Relaxed point defects in Bi2TeO6 (Cmce)

Each is one defect in a periodic cell, named by the atoms that it adds and removes. Nearby atoms may have rearranged, and its site needn't be the most stable one. Unless it was free, the lattice is the bulk crystal's, which may come from another functional.

O in place of one Bi atom (Bi15O49Te8, charge +1), loosely relaxed in r2SCAN:
72
Lattice="2.6933 -8.3323 5.3858 2.6933 -8.3323 -5.3858 8.0799 8.3323 0" pbc="T T T"
Te 2.748 -8.272 -5.38
O 9.241 -0.311 -4.297
O 6.482 -4.183 -4.078
O 9.273 -4.184 -4.068
O 3.876 -8.723 -3.802
O 2.598 -4.602 -3.265
O 5.512 -6.496 -3.136
Bi 7.86 -5.483 -2.818
Te 5.446 -8.305 -2.727
Bi 10.567 -2.936 -2.652
Te 8.149 0.024 -2.685
Bi 5.241 -2.837 -2.457
O 5.521 -10.158 -2.34
O 2.861 -1.853 -2.302
O 8.268 -1.809 -2.292
O 7.054 -7.941 -1.599
O 4.392 0.325 -1.641
O 9.713 0.485 -1.582
O 6.686 -4.142 -1.387
O 9.346 -4.252 -1.34
O 12.018 -4.118 -1.294
O 6.649 -12.439 -1.24
O 4.038 -4.082 -1.182
O 9.218 4.25 -1.233
O 9.775 -7.955 -1.1
O 4.395 -7.949 -1.098
O 7.048 0.389 -1.066
O 10.955 -1.794 -0.454
O 8.211 -10.186 -0.438
O 5.593 -1.841 -0.391
O 8.159 6.556 -0.382
Bi 5.191 -10.976 -0.275
Bi 2.547 -2.924 -0.062
Bi 8.018 -2.928 -0.059
Bi 7.909 -13.883 0.007
Bi 10.532 -11.244 -0.041
Te 8.161 -8.366 -0.009
Te 2.744 -8.293 -0.038
Te 5.449 0 -0.006
Bi 7.993 2.906 0.023
Bi 10.569 -5.611 0.06
Bi 5.194 -5.46 0.066
O 5.464 -14.783 0.258
O 5.31 1.83 0.339
O 8.224 -6.522 0.359
O 2.782 -6.499 0.457
O 6.567 -8.736 1.058
O 3.886 -0.471 1.092
O 9.269 -0.426 1.067
O 6.714 -4.196 1.31
O 9.485 -4.206 1.347
O 4.189 -12.499 1.434
O 9.329 4.112 1.397
O 6.413 -12.496 1.452
O 3.962 -4.224 1.452
O 3.895 -8.795 1.561
O 9.261 -8.849 1.577
O 6.552 -0.389 1.598
O 5.438 -6.523 2.324
O 10.572 -6.516 2.281
O 8.115 1.826 2.298
Bi 8.007 -5.491 2.613
Te 5.451 -8.357 2.673
Bi 2.537 -5.462 2.698
Bi 5.301 -2.932 2.737
Te 8.159 -0.004 2.658
Bi 10.609 -2.849 2.909
O 8.249 -1.839 3.058
O 9.752 0.398 3.742
O 6.62 -4.244 4.014
O 9.276 -4.154 4.04
O 4.395 -7.969 4.284

O in place of one Bi atom (Bi15O49Te8, charge -1), loosely relaxed in r2SCAN:
72
Lattice="2.6933 -8.3323 5.3858 2.6933 -8.3323 -5.3858 8.0799 8.3323 0" pbc="T T T"
O 9.215 -0.175 -4.342
O 6.692 -4.239 -4.045
O 9.375 -4.227 -4.027
O 3.863 -8.716 -3.802
O 5.499 -6.487 -3.058
O 7.794 1.806 -2.983
Bi 7.958 -5.515 -2.771
Te 5.438 -8.314 -2.697
O 1.915 -4.661 -2.724
Bi 5.2 -2.92 -2.661
Te 8.151 -0.002 -2.696
Bi 10.66 -2.936 -2.597
O 2.923 -1.857 -2.356
O 8.349 -1.855 -2.413
O 5.553 -10.145 -2.336
O 7.044 -7.919 -1.565
O 4.412 0.354 -1.635
O 9.71 0.438 -1.598
O 9.337 4.263 -1.545
O 6.635 -12.467 -1.403
O 6.688 -4.23 -1.386
O 9.368 -4.224 -1.319
O 12.041 -4.187 -1.271
O 4.038 -4.111 -1.26
O 4.359 -7.969 -1.098
O 9.759 -7.877 -1.128
O 7.11 0.139 -1.026
O 8.249 -10.148 -0.454
O 10.862 -1.833 -0.407
O 8.116 6.529 -0.356
O 5.442 -1.889 -0.29
Bi 5.349 -11.186 -0.075
Bi 2.708 -2.869 -0.095
Bi 7.945 -2.932 -0.131
Bi 10.602 -11.244 0.015
Te 2.742 -8.335 -0.04
Te 8.17 -8.337 -0.006
Bi 5.218 -5.456 -0.009
Te 0.071 0.047 -0.009
Te 5.454 -0.042 -0.009
Bi 7.948 2.843 0.044
Bi 7.828 -13.81 0.118
O 5.505 -14.782 0.223
Bi 10.639 -5.516 0.211
O 5.526 1.801 0.309
O 2.729 -6.537 0.419
O 8.198 -6.513 0.41
O 6.594 -8.745 1.069
O 9.268 -0.469 1.125
O 3.858 -0.356 1.084
O 6.757 -12.325 1.203
O 9.376 4.138 1.242
O 6.656 -4.196 1.303
O 3.964 -4.187 1.352
O 9.339 -4.132 1.372
O 9.293 -8.845 1.545
O 12.038 -4.103 1.52
O 3.903 -8.789 1.555
O 6.539 -0.405 1.634
O 8.13 1.836 2.232
O 5.43 -6.528 2.322
Bi 2.566 -5.447 2.628
Bi 7.929 -5.448 2.648
Te 5.468 -8.359 2.666
Bi 5.299 -2.89 2.726
Te 8.134 0.02 2.671
Bi 10.406 -2.642 2.802
O 8.199 -1.818 3.1
O 9.757 0.373 3.719
O 6.641 -4.14 4.031
O 9.343 -4.098 4.076
O 4.397 -8.071 4.27

O in place of one Te atom (Bi16O49Te7, charge +2), loosely relaxed in r2SCAN:
72
Lattice="2.6933 -8.3323 5.3858 2.6933 -8.3323 -5.3858 8.0799 8.3323 0" pbc="T T T"
Bi 5.314 -5.571 -5.302
O 10.515 0.269 -4.813
O 9.388 -0.392 -4.358
O 6.631 -4.172 -4.1
O 9.307 -4.111 -4.008
O 3.96 -9.065 -3.534
O 5.365 -6.588 -3.033
O 8.107 1.872 -3.027
Bi 7.94 -5.431 -2.736
Bi 5.197 -2.817 -2.672
Te 5.466 -8.415 -2.61
Bi 2.575 -5.377 -2.624
Bi 10.677 -2.922 -2.566
Te 8.138 0.076 -2.577
O 8.413 -1.748 -2.326
O 5.737 -10.238 -2.153
O 2.919 -1.687 -2.168
O 7.123 -7.948 -1.591
O 9.842 0.532 -1.608
O 4.337 0.522 -1.547
O 3.867 -4.057 -1.37
O 6.635 -4.019 -1.432
O 12.103 -4.313 -1.281
O 9.33 -4.175 -1.271
O 6.579 4.124 -1.289
O 9.305 4.065 -1.293
O 9.909 -8.099 -1.062
O 4.461 -7.987 -0.956
O 7.054 0.39 -1.042
O 8.438 6.487 -0.954
O 5.539 -1.814 -0.476
O 8.304 -10.222 -0.407
O 10.883 -1.843 -0.401
Bi 2.316 -2.661 -0.176
Bi 7.887 -2.782 -0.089
Bi 5.258 -11.231 -0.024
Te 8.217 -8.391 -0.016
Te 2.805 -8.349 0.019
Bi 5.267 -5.408 -0.036
Te 5.403 -0.024 0.034
Bi 10.553 -5.477 0.084
Bi 7.836 2.788 0.172
O 8.296 -6.539 0.328
O 5.41 1.804 0.433
O 2.894 -6.518 0.546
O 5.056 -15.109 0.601
O 9.151 -0.17 0.89
O 6.692 -8.888 1.134
O 3.856 -0.464 1.105
O 6.699 -4.142 1.246
O 6.595 -12.588 1.301
O 3.99 -4.309 1.426
O 9.372 -4.039 1.408
O 3.927 -8.888 1.546
O 11.974 -4.013 1.49
O 9.335 3.989 1.46
O 9.381 -8.787 1.593
O 6.594 -0.58 1.583
O 5.84 -6.521 1.897
O 7.571 1.859 2.253
Te 5.457 -8.223 2.631
Bi 2.63 -5.519 2.647
Bi 7.846 -5.53 2.586
Te 8.161 0.108 2.592
Bi 5.204 -2.955 2.734
Bi 10.539 -3.039 2.887
O 8.625 -1.694 3.005
O 9.725 0.968 3.365
O 4.27 -7.308 3.78
O 3.915 -4.37 4.032
O 6.605 -4.246 3.993
Bi 7.873 -2.907 5.338

O in place of one Te atom (Bi16O49Te7, charge +4, atomic moments summing to 1.7 μB), loosely relaxed in r2SCAN:
72
Lattice="2.6933 -8.3323 5.3858 2.6933 -8.3323 -5.3858 8.0799 8.3323 0" pbc="T T T"
O 10.308 0.38 -4.667
O 9.019 -0.119 -4.449
O 4.118 -4.323 -4.056
O 6.816 -4.254 -4.062
O 9.571 -3.893 -4.002
O 3.747 -9.507 -3.352
O 4.944 -6.853 -3.257
O 7.89 1.934 -2.96
Bi 8.23 -5.45 -2.752
Bi 2.749 -5.462 -2.655
Bi 5.443 -2.948 -2.682
Te 5.342 -8.551 -2.585
Te 7.99 0.094 -2.59
Bi 10.888 -2.953 -2.536
O 8.283 -1.734 -2.344
O 5.817 -10.271 -2.025
O 6.939 -7.779 -1.623
O 9.675 0.552 -1.61
O 4.104 0.421 -1.519
O 4.083 -12.593 -1.365
O 4.139 -4.232 -1.363
O 6.775 -4.183 -1.347
O 1.391 -4.074 -1.316
O 9.48 -4.101 -1.343
O 9.689 -7.734 -1.216
O 4.308 -7.984 -0.992
O 6.878 0.412 -1.044
O 0.89 -1.205 -0.758
O 8.267 -10.067 -0.452
O 10.771 -1.871 -0.547
O 5.373 -1.884 -0.423
Bi 10.647 -11.064 -0.079
Te 8.145 -8.233 -0.083
Bi 2.855 -2.862 -0.132
Bi 8.045 -2.837 -0.075
Bi 5.443 -11.362 0.025
Bi 5.534 -5.494 0.047
Te 10.761 -0.026 -0.035
Bi 8.097 3.006 -0.021
Te 5.308 -0.078 0.057
Bi 2.85 2.715 0.088
Bi 10.703 -5.513 0.159
O 8.088 -6.415 0.37
O 2.647 -6.517 0.487
O 5.156 1.74 0.481
O 4.938 -14.956 0.57
O 9.118 -0.39 0.92
O 6.506 -8.591 0.999
O 3.744 -0.602 1.164
O 4.041 -4.268 1.332
O 1.403 -4.174 1.412
O 6.739 -4.17 1.36
O 12.11 -4.216 1.366
O 9.413 -4.093 1.376
O 3.794 -8.972 1.501
O 9.227 -8.696 1.559
O 6.509 -0.544 1.587
O 7.684 1.923 2.012
O 4.938 -6.626 2.426
Bi 2.736 -5.53 2.54
Te 5.421 -8.455 2.566
Te 8.119 0.183 2.555
Bi 8.108 -5.359 2.68
Bi 10.795 -2.857 2.685
Bi 5.291 -2.917 2.766
O 5.649 -10.282 2.931
O 8.488 -1.519 3.223
O 9.757 1.036 3.299
O 3.978 -4.429 3.995
O 6.698 -4.099 4.07
O 9.393 -4.005 4.082
O 4.046 -8.378 4.223

O in place of one Te atom (Bi16O49Te7, charge -2, atomic moments summing to 1.7 μB), loosely relaxed in r2SCAN:
72
Lattice="2.6933 -8.3323 5.3858 2.6933 -8.3323 -5.3858 8.0799 8.3323 0" pbc="T T T"
Bi 5.377 -5.556 -5.306
O 10.381 0.322 -4.798
O 9.125 -0.249 -4.432
O 6.679 -4.191 -4.074
O 9.336 -4.14 -4.081
O 3.986 -4.284 -4.016
O 4.079 -9.25 -3.598
O 5.327 -6.657 -3.145
O 7.994 1.88 -2.994
Bi 8.057 -5.471 -2.795
Te 5.462 -8.456 -2.64
Bi 2.603 -5.343 -2.599
Bi 5.271 -2.889 -2.626
Bi 10.701 -2.838 -2.622
Te 8.091 0.056 -2.618
O 8.256 -1.785 -2.357
O 5.877 -10.205 -2.046
O 4.521 0.251 -1.691
O 9.794 0.392 -1.708
O 7.05 -7.865 -1.586
O 9.367 -4.185 -1.355
O 12.089 -4.164 -1.351
O 6.679 -4.14 -1.384
O 9.357 4.281 -1.365
O 6.701 -12.569 -1.275
O 3.979 -4.112 -1.34
O 4.385 -7.976 -1.054
O 9.712 -7.933 -1.131
O 7.095 0.386 -1.002
O 8.279 -10.163 -0.368
O 5.612 -1.878 -0.427
O 10.924 -1.823 -0.397
O 8.214 6.186 -0.347
Bi 7.977 -2.88 -0.085
Bi 5.335 -11.264 0.006
Te 2.761 -8.318 -0.018
Te 8.151 -8.326 -0.016
Bi 2.361 -2.547 -0.048
Te 5.443 -0.06 0.001
Bi 5.274 -5.384 0.073
Bi 10.674 -5.448 0.09
Bi 7.994 2.956 0.055
O 2.695 -6.463 0.297
O 8.151 -6.496 0.392
O 5.28 1.773 0.355
O 4.992 -15.02 0.571
O 9.18 -0.329 0.924
O 6.587 -8.769 1.075
O 3.926 -0.55 1.118
O 6.73 -4.168 1.297
O 9.377 -4.146 1.342
O 9.368 4.19 1.343
O 12.059 -4.209 1.354
O 4.016 -4.132 1.383
O 9.292 -8.73 1.588
O 3.859 -8.646 1.566
O 6.554 -0.497 1.573
O 7.689 1.878 2.119
O 5.614 -6.475 2.236
Bi 2.625 -5.458 2.621
Bi 7.985 -5.469 2.588
Te 8.135 0.098 2.614
Te 5.47 -8.302 2.716
Bi 5.263 -2.883 2.783
Bi 10.609 -2.757 2.752
O 5.517 -10.181 3.012
O 8.317 -1.75 3.038
O 9.631 0.717 3.47
O 6.693 -4.201 4.035
O 9.358 -4.093 4.006
O 4.511 -7.929 4.234
Bi 7.96 -2.857 5.28

O in place of one Te atom (Bi16O49Te7, charge -4), loosely relaxed in r2SCAN:
72
Lattice="2.6933 -8.3323 5.3858 2.6933 -8.3323 -5.3858 8.0799 8.3323 0" pbc="T T T"
Bi 5.379 -5.493 -5.324
O 10.378 0.508 -4.589
O 9.057 -0.007 -4.45
O 6.688 -4.229 -4.074
O 4.012 -4.247 -4.031
O 4.087 -9.247 -3.58
O 5.338 -6.669 -3.178
O 7.938 1.934 -2.922
Bi 8.099 -5.493 -2.811
Bi 2.609 -5.386 -2.668
Te 5.485 -8.447 -2.639
Bi 5.286 -2.923 -2.581
Bi 10.691 -2.878 -2.642
Te 8.101 0.075 -2.647
O 8.263 -1.778 -2.393
O 5.886 -10.175 -2.018
O 4.527 0.146 -1.719
O 9.765 0.407 -1.656
O 7.059 -7.829 -1.601
O 4.09 -4.229 -1.379
O 6.738 -4.196 -1.359
O 9.398 -4.205 -1.389
O 9.379 4.242 -1.424
O 6.702 -12.522 -1.26
O 12.101 -4.136 -1.334
O 9.695 -7.885 -1.171
O 4.362 -7.956 -1.087
O 7.093 0.358 -1.012
O 8.29 -10.125 -0.387
O 5.644 -1.917 -0.395
O 10.937 -1.823 -0.434
O 8.008 6.162 -0.339
Bi 8.032 -2.938 -0.083
Bi 2.018 -2.152 -0.079
Bi 5.325 -11.229 0.041
Te 2.757 -8.334 -0.02
Te 8.167 -8.294 -0.031
Te 5.457 -0.095 -0.01
Bi 8.096 3.01 0.009
Bi 10.787 -5.484 0.134
Bi 5.264 -5.389 0.074
O 5.241 1.733 0.323
O 2.69 -6.497 0.352
O 8.143 -6.476 0.375
O 4.96 -14.754 0.515
O 9.192 -0.392 0.938
O 6.564 -8.684 1.004
O 3.946 -0.57 1.134
O 6.732 -4.167 1.31
O 9.366 -4.171 1.345
O 12.069 -4.149 1.347
O 6.653 4.17 1.285
O 4.062 -4.194 1.439
O 9.365 4.182 1.393
O 3.872 -8.711 1.547
O 9.275 -8.688 1.572
O 6.557 -0.501 1.571
O 7.707 1.856 2.074
O 5.461 -6.548 2.41
Bi 8.023 -5.458 2.587
Bi 2.641 -5.431 2.645
Te 8.141 0.091 2.608
Te 5.498 -8.399 2.674
O 5.603 -10.288 2.832
Bi 5.266 -2.891 2.767
Bi 10.597 -2.749 2.882
O 8.257 -1.759 3.069
O 9.645 0.685 3.45
O 6.685 -4.174 4.041
O 9.294 -4.164 3.993
O 4.558 -8.355 4.28
Bi 8.034 -2.842 5.292

O in place of one Te atom (Bi16O49Te7, charge -6), loosely relaxed in r2SCAN:
72
Lattice="2.6933 -8.3323 5.3858 2.6933 -8.3323 -5.3858 8.0799 8.3323 0" pbc="T T T"
Bi 5.411 -5.465 -5.343
O 9.015 -0.705 -4.152
O 4.074 -4.223 -3.988
O 6.717 -4.16 -3.983
O 4.003 -9.146 -3.666
O 5.259 -6.656 -3.161
O 8.043 1.727 -3.083
Bi 8.096 -5.443 -2.797
Te 5.434 -8.451 -2.667
Bi 2.724 -5.499 -2.671
Te 8.041 -0.135 -2.703
Bi 5.387 -2.941 -2.557
Bi 10.72 -2.889 -2.598
O 5.794 -10.193 -2.099
O 7.901 -1.921 -2.136
O 4.417 0.127 -1.671
O 7.011 -7.85 -1.619
O 9.696 0.236 -1.649
O 4.048 -12.466 -1.362
O 4.138 -4.278 -1.373
O 9.392 -4.204 -1.396
O 9.424 4.156 -1.447
O 6.829 -12.429 -1.316
O 6.736 -4.232 -1.259
O 4.292 -8.017 -1.106
O 9.693 -8.019 -1.084
O 7.01 0.441 -1.082
O 7.947 6.117 -0.437
O 5.759 -14.224 -0.307
O 8.112 -10.139 -0.33
O 5.632 -1.9 -0.314
O 10.854 -1.859 -0.297
Bi 1.957 -2.127 -0.066
Bi 5.42 -11.309 0.02
Te 8.074 -8.312 -0.001
Bi 8.103 -2.988 -0.037
Te 5.444 -0.072 -0.014
Te 10.766 -0.006 -0.024
Bi 5.269 -5.403 0.115
Bi 8.173 2.988 0.052
Bi 10.977 -5.724 0.158
O 2.626 -6.482 0.254
O 8.101 -6.49 0.344
O 5.247 1.753 0.332
O 4.958 -14.999 0.623
O 9.103 -0.271 0.947
O 6.401 -8.564 0.986
O 3.89 -0.512 1.109
O 12.136 -4.252 1.343
O 6.698 4.205 1.297
O 9.453 -4.31 1.365
O 4.117 -4.159 1.445
O 6.77 -4.221 1.352
O 9.357 4.253 1.387
O 3.742 -8.606 1.597
O 6.515 -0.435 1.61
O 9.043 -8.69 1.67
O 7.657 1.891 2.15
O 5.337 -6.539 2.53
Te 8.108 0.114 2.634
Te 5.405 -8.406 2.692
Bi 8.051 -5.479 2.659
Bi 5.389 -2.885 2.749
Bi 10.727 -2.939 2.728
O 5.501 -10.293 2.769
Bi 2.724 -5.463 2.759
O 8.298 -1.739 3.025
O 9.566 0.76 3.53
O 6.767 -4.152 3.994
O 9.397 -4.242 3.975
O 4.463 -8.421 4.295
Bi 8.355 -2.657 5.281

O in place of one Te atom (Bi16O49Te7, charge +3, atomic moments summing to 0.9 μB), loosely relaxed in r2SCAN:
72
Lattice="2.6933 -8.3323 5.3858 2.6933 -8.3323 -5.3858 8.0799 8.3323 0" pbc="T T T"
Bi 5.296 -5.573 -5.282
O 10.484 0.252 -4.777
O 9.337 -0.409 -4.299
O 6.604 -4.24 -4.1
O 9.267 -4.103 -4.023
O 4.032 -9.148 -3.514
O 5.338 -6.578 -3.081
O 8.096 1.876 -3
Bi 7.976 -5.451 -2.741
Bi 5.236 -2.894 -2.655
Te 5.531 -8.371 -2.596
Bi 2.543 -5.385 -2.638
Bi 10.571 -2.854 -2.566
Te 8.152 0.065 -2.582
O 3.029 -1.908 -2.389
O 8.337 -1.775 -2.29
O 5.662 -10.211 -2.183
O 7.134 -7.9 -1.589
O 4.43 0.371 -1.598
O 9.852 0.493 -1.61
O 3.916 -4.147 -1.356
O 6.631 -4.12 -1.374
O 12.046 -4.252 -1.345
O 9.313 -4.158 -1.272
O 9.284 4.152 -1.348
O 9.919 -7.937 -1.076
O 4.462 -7.931 -0.987
O 7.09 0.369 -1.016
O 8.32 -10.148 -0.452
O 5.545 -1.862 -0.409
O 10.932 -1.828 -0.401
Bi 2.417 -2.638 -0.267
Bi 7.844 -2.81 -0.077
Bi 5.225 -11.237 -0.024
Bi 10.521 -11.203 -0.021
Te 2.825 -8.331 0.018
Te 8.264 -8.335 -0.009
Bi 5.236 -5.45 0.028
Te 5.456 -0.044 0.045
Bi 10.537 -5.462 0.103
Bi 7.81 2.857 0.093
O 8.259 -6.5 0.39
O 5.39 1.798 0.385
O 2.862 -6.486 0.512
O 5.028 -15.111 0.58
O 9.208 -0.229 0.923
O 6.676 -8.771 1.063
O 3.921 -0.469 1.164
O 6.601 -12.616 1.268
O 6.639 -4.168 1.329
O 9.27 4.132 1.337
O 3.91 -4.222 1.362
O 9.327 -4.048 1.434
O 11.945 -4.013 1.425
O 3.959 -8.886 1.545
O 9.377 -8.778 1.582
O 6.643 -0.545 1.608
O 5.553 -6.538 2.249
O 7.659 1.916 2.189
Bi 2.481 -5.346 2.545
Te 5.539 -8.385 2.634
Te 8.219 0.172 2.585
Bi 7.809 -5.507 2.652
Bi 5.186 -2.956 2.728
Bi 10.539 -2.972 2.825
O 8.655 -1.603 3.111
O 9.843 1.069 3.312
O 3.871 -4.425 3.961
O 6.57 -4.207 4.04
O 9.259 -4.098 4.085
O 4.468 -8.129 4.211
O 11.3 -1.647 4.224

O in place of one Te atom (Bi16O49Te7, charge +1, atomic moments summing to 0.9 μB), loosely relaxed in r2SCAN:
72
Lattice="2.6933 -8.3323 5.3858 2.6933 -8.3323 -5.3858 8.0799 8.3323 0" pbc="T T T"
Bi 5.336 -5.573 -5.268
O 10.423 0.38 -4.819
O 9.253 -0.292 -4.371
O 6.651 -4.177 -4.097
O 9.329 -4.12 -4.016
O 4.03 -9.217 -3.567
O 5.331 -6.648 -3.059
O 8.071 1.892 -3.017
Bi 7.983 -5.437 -2.729
Bi 5.207 -2.811 -2.658
Te 5.45 -8.476 -2.625
Bi 2.592 -5.377 -2.59
Bi 10.719 -2.925 -2.574
Te 8.137 0.08 -2.612
O 8.387 -1.742 -2.312
O 5.854 -10.247 -2.057
O 2.87 -1.64 -2.135
O 7.091 -7.906 -1.558
O 9.809 0.529 -1.602
O 4.242 0.57 -1.505
O 6.646 -4.019 -1.433
O 12.128 -4.318 -1.283
O 9.342 -4.175 -1.273
O 3.876 -4.011 -1.345
O 6.59 4.12 -1.285
O 9.303 4.081 -1.263
O 9.871 -8.107 -1.088
O 7.002 0.44 -1.092
O 4.423 -8.026 -0.989
O 8.411 6.502 -0.922
O 5.548 -1.791 -0.51
O 8.305 -10.232 -0.419
O 10.84 -1.863 -0.409
Bi 5.272 -5.391 -0.056
Bi 7.929 -2.782 -0.1
Bi 2.293 -2.632 -0.112
Bi 5.302 -11.259 -0.023
Te 2.785 -8.365 -0.003
Te 8.21 -8.392 -0.022
Te 5.403 -0.012 0.021
Bi 10.597 -5.474 0.119
Bi 7.877 2.797 0.162
O 8.316 -6.546 0.345
O 4.961 -14.956 0.549
O 5.391 1.805 0.451
O 2.899 -6.549 0.554
O 9.137 -0.183 0.882
O 6.699 -8.938 1.143
O 3.898 -0.519 1.124
O 6.721 -4.167 1.222
O 6.625 -12.602 1.336
O 9.389 -4.04 1.426
O 3.919 -8.921 1.525
O 4.01 -4.343 1.455
O 11.986 -4.03 1.521
O 9.37 3.961 1.476
O 9.355 -8.798 1.591
O 6.593 -0.587 1.561
O 5.89 -6.563 1.823
O 7.563 1.856 2.239
Te 5.444 -8.212 2.59
Bi 7.876 -5.521 2.568
Te 8.146 0.099 2.586
Bi 2.688 -5.583 2.679
Bi 5.218 -2.959 2.755
Bi 10.569 -3.043 2.911
O 8.606 -1.711 3.004
O 9.698 0.946 3.346
O 4.234 -7.173 3.644
O 6.627 -4.246 4
O 3.942 -4.357 4.066
Bi 7.896 -2.901 5.335

O in place of one Te atom (Bi16O49Te7, charge -1, atomic moments summing to 2.6 μB), loosely relaxed in r2SCAN:
72
Lattice="2.6933 -8.3323 5.3858 2.6933 -8.3323 -5.3858 8.0799 8.3323 0" pbc="T T T"
Bi 5.375 -5.585 -5.291
O 10.386 0.325 -4.802
O 9.138 -0.249 -4.429
O 6.674 -4.206 -4.073
O 9.333 -4.139 -4.083
O 3.984 -4.289 -4.032
O 4.072 -9.243 -3.586
O 5.322 -6.656 -3.137
O 7.99 1.882 -2.982
Bi 8.051 -5.466 -2.786
Te 5.463 -8.459 -2.637
Bi 2.604 -5.345 -2.605
Bi 5.263 -2.895 -2.622
Bi 10.684 -2.83 -2.631
Te 8.093 0.058 -2.614
O 8.275 -1.783 -2.361
O 5.877 -10.209 -2.041
O 4.516 0.258 -1.692
O 9.79 0.417 -1.681
O 7.056 -7.86 -1.585
O 9.367 -4.181 -1.353
O 12.086 -4.175 -1.368
O 6.684 -4.146 -1.388
O 9.35 4.279 -1.359
O 6.668 -12.619 -1.306
O 3.98 -4.124 -1.335
O 9.738 -7.895 -1.143
O 4.391 -7.976 -1.042
O 7.097 0.368 -0.994
O 8.302 -10.153 -0.405
O 5.599 -1.884 -0.421
O 10.907 -1.827 -0.401
O 8.236 6.183 -0.348
Bi 7.97 -2.884 -0.094
Bi 2.362 -2.526 -0.071
Bi 5.317 -11.275 0.005
Te 2.77 -8.325 -0.011
Te 8.159 -8.323 -0.021
Te 5.436 -0.064 -0.003
Bi 7.969 2.965 0.021
Bi 10.648 -5.454 0.103
Bi 5.284 -5.415 0.057
O 2.725 -6.47 0.344
O 8.158 -6.495 0.391
O 5.288 1.766 0.359
O 4.996 -15.016 0.577
O 9.191 -0.312 0.954
O 6.602 -8.79 1.071
O 3.922 -0.547 1.118
O 6.707 -4.166 1.294
O 9.359 -4.142 1.346
O 9.359 4.176 1.342
O 3.993 -4.178 1.398
O 12.049 -4.206 1.353
O 3.87 -8.695 1.563
O 9.304 -8.738 1.577
O 6.561 -0.508 1.585
O 7.708 1.892 2.111
O 5.605 -6.491 2.218
Bi 7.965 -5.463 2.595
Bi 2.592 -5.413 2.599
Te 8.122 0.124 2.596
Te 5.476 -8.314 2.705
Bi 10.617 -2.768 2.737
Bi 5.25 -2.898 2.785
O 5.537 -10.194 3.022
O 8.405 -1.665 3.109
O 9.67 0.841 3.44
O 6.674 -4.19 4.036
O 9.342 -4.087 4.002
O 4.506 -7.956 4.225
Bi 7.949 -2.863 5.305

O in place of one Te atom (Bi16O49Te7, charge -3, atomic moments summing to 0.9 μB), loosely relaxed in r2SCAN:
72
Lattice="2.6933 -8.3323 5.3858 2.6933 -8.3323 -5.3858 8.0799 8.3323 0" pbc="T T T"
Bi 5.4 -5.496 -5.314
O 10.345 0.312 -4.724
O 9.01 -0.159 -4.476
O 6.688 -4.205 -4.068
O 9.337 -4.139 -4.09
O 4.015 -4.256 -4.03
O 4.076 -9.196 -3.587
O 5.369 -6.651 -3.157
O 7.971 1.886 -2.96
Bi 8.085 -5.491 -2.81
Te 5.49 -8.429 -2.623
Bi 2.624 -5.343 -2.6
Bi 5.291 -2.918 -2.591
Bi 10.696 -2.87 -2.623
Te 8.072 0.054 -2.616
O 8.224 -1.788 -2.366
O 5.872 -10.172 -2.032
O 4.536 0.143 -1.713
O 9.787 0.37 -1.722
O 7.075 -7.841 -1.594
O 4.081 -4.224 -1.376
O 9.393 -4.201 -1.366
O 9.389 4.244 -1.425
O 6.694 -12.535 -1.267
O 6.727 -4.178 -1.35
O 12.093 -4.134 -1.349
O 4.375 -7.947 -1.07
O 9.719 -7.909 -1.149
O 7.095 0.381 -0.988
O 8.289 -10.132 -0.367
O 5.655 -1.904 -0.389
O 10.939 -1.811 -0.405
O 8.029 6.199 -0.387
Bi 8.008 -2.914 -0.062
Bi 2.045 -2.111 -0.088
Bi 5.328 -11.256 0.048
Te 2.757 -8.317 -0.025
Te 8.174 -8.302 -0.026
Te 5.448 -0.084 0.005
Bi 8.077 3.019 0.031
Bi 10.696 -5.455 0.106
Bi 5.29 -5.386 0.081
O 2.664 -6.463 0.278
O 5.234 1.745 0.333
O 8.169 -6.479 0.382
O 5.014 -15.04 0.54
O 9.179 -0.34 0.921
O 6.561 -8.667 1.008
O 3.936 -0.562 1.137
O 6.742 -4.164 1.326
O 9.372 -4.187 1.335
O 12.103 -4.238 1.31
O 4.071 -4.179 1.423
O 9.354 4.215 1.38
O 9.258 -8.704 1.604
O 3.848 -8.627 1.572
O 6.554 -0.482 1.587
O 7.693 1.874 2.092
O 5.506 -6.524 2.411
Bi 8.009 -5.463 2.607
Bi 2.631 -5.402 2.601
Te 8.148 0.109 2.61
Te 5.499 -8.377 2.679
O 5.567 -10.266 2.833
Bi 5.258 -2.882 2.773
Bi 10.601 -2.735 2.866
O 8.304 -1.745 3.049
O 9.649 0.714 3.456
O 6.689 -4.179 4.049
O 9.307 -4.144 3.985
O 4.568 -8.315 4.293
Bi 8.022 -2.836 5.283
